Relaxed crystal structures

Y3HfN4 (Pm-3m), relaxed in r2SCAN:
{"group": "Pm-3m", "cell": {"a": 4.787}, "sites": [["Hf", "1a", 0, 0, 0], ["Y", "3c", 0, 0.5, 0.5], ["N", "1b", 0.5, 0.5, 0.5], ["N", "3d", 0.5, 0, 0]]}

CaHf3N4 (Cmmm), relaxed in r2SCAN:
{"group": "Cmmm", "cell": {"a": 6.53, "b": 9.162, "c": 3.226}, "sites": [["Hf", "2a", 0, 0, 0], ["Hf", "4f", 0.25, 0.25, 0.5], ["Ca", "2b", 0.5, 0, 0], ["N", "4h", 0.2312, 0, 0.5], ["N", "4i", 0, 0.2428, 0]]}
